Relaxed structures: F-43m ZnTe(100) on I-42m Cu2CdGeTe4(001)

2 cells of ZnTe(100) on 1 of Cu2CdGeTe4(001), with [001] along [100]; the film is strained by +1.1% and +1.1% in the plane and −1.2% along its normal. The learned potential PET-MAD placed the film on the substrate, for up to three pairs of terminations. DFT then relaxed up to 6 Å on each side of the interface, with the rest of the substrate held and the rest of the film rigid, and the same atoms of each slab alone.

The strained slab of F-43m ZnTe(100) alone (12 Te and 12 Zn atoms), relaxed in r2SCAN+rVV10:
24
Lattice="6.1527 0 0 0 6.1527 0 0 0 28.8" pbc="T T F"
Te 4.795 1.715 6.799
Te 1.347 4.419 6.799
Zn 3.067 6.147 6.755
Zn 3.068 3.063 8.372
Zn 6.142 6.139 8.372
Te 1.541 1.514 9.896
Te 4.598 4.609 9.896
Zn 6.147 3.062 11.396
Zn 3.071 6.139 11.396
Te 4.609 1.524 12.899
Te 1.532 4.601 12.899
Zn 3.071 3.062 14.402
Zn 6.147 6.139 14.402
Te 1.532 1.524 15.904
Te 4.609 4.601 15.904
Zn 6.147 3.062 17.407
Zn 3.071 6.139 17.407
Te 4.618 1.534 18.911
Te 1.524 4.591 18.909
Zn 3.07 3.063 20.433
Zn 6.149 6.139 20.43
Te 1.716 1.34 22.006
Zn 6.144 3.067 22.045
Te 4.42 4.793 22.003

The interface (4 Cd, 8 Cu, 4 Ge, 28 Te and 12 Zn atoms), relaxed in r2SCAN+rVV10:
56
Lattice="6.1527 0 0 0 6.1527 0 0 0 56" pbc="T T F"
Cu 3.08 0.031 6.88
Te 4.927 1.585 6.92
Te 1.264 4.595 6.922
Cd 3.074 3.067 8.495
Ge 6.15 6.15 8.611
Te 1.471 1.457 10.221
Te 4.674 4.692 10.218
Cu 3.076 0 11.553
Cu 0 3.076 11.553
Te 4.527 1.626 12.893
Te 1.626 4.527 12.893
Cd 0 0 14.537
Ge 3.076 3.076 14.537
Te 1.626 1.626 16.181
Te 4.527 4.527 16.181
Cu 3.076 0 17.522
Cu 0 3.076 17.522
Te 4.702 1.45 18.863
Te 1.45 4.702 18.863
Ge 0 0 20.506
Cd 3.076 3.076 20.506
Te 1.45 1.45 22.15
Te 4.702 4.702 22.15
Cu 3.076 0 23.491
Cu 0 3.076 23.491
Te 4.548 1.614 24.818
Te 1.6 4.542 24.827
Ge 3.076 3.076 26.424
Cd 6.146 6.15 26.544
Te 1.796 1.547 28.115
Te 4.381 4.586 28.117
Cu 5.902 2.739 28.781
Te 4.806 1.218 30.567
Zn 0.141 0.386 32.405
Zn 3.985 2.659 32.442
Te 2.03 1.504 33.816
Te 5.138 4.566 33.794
Zn 0.481 3.018 35.335
Zn 3.544 6.059 35.313
Te 5.091 1.465 36.82
Te 2.014 4.542 36.82
Zn 3.553 3.003 38.323
Zn 0.476 6.08 38.323
Te 2.014 1.465 39.826
Te 5.091 4.542 39.826
Zn 0.476 3.003 41.328
Zn 3.553 6.08 41.328
Te 5.091 1.465 42.831
Te 2.014 4.542 42.831
Zn 3.567 2.986 44.326
Zn 0.461 6.095 44.326
Te 2.013 1.466 45.846
Te 5.089 4.542 45.844
Zn 0.891 3.421 47.212
Zn 3.136 5.664 47.216
Te 2.01 4.543 49.135

The strained slab of F-43m ZnTe(100) alone (12 Te and 12 Zn atoms), relaxed in r2SCAN+rVV10:
24
Lattice="6.1527 0 0 0 6.1527 0 0 0 32" pbc="T T F"
Te 5.093 1.46 6.68
Zn 0.068 0.347 8.595
Zn 3.979 2.589 8.593
Te 2.023 1.467 9.978
Te 5.1 4.543 9.978
Zn 0.499 3.019 11.496
Zn 3.545 6.064 11.495
Te 5.1 1.464 12.993
Te 2.024 4.54 12.993
Zn 3.562 3.002 14.496
Zn 0.486 6.078 14.496
Te 2.024 1.464 15.999
Te 5.1 4.54 15.999
Zn 0.486 3.002 17.502
Zn 3.562 6.078 17.502
Te 5.1 1.464 19.004
Te 2.024 4.54 19.004
Zn 3.576 2.984 20.499
Zn 0.47 6.094 20.499
Te 2.022 1.464 22.02
Te 5.098 4.54 22.018
Zn 0.9 3.419 23.386
Zn 3.145 5.662 23.389
Te 2.019 4.542 25.308
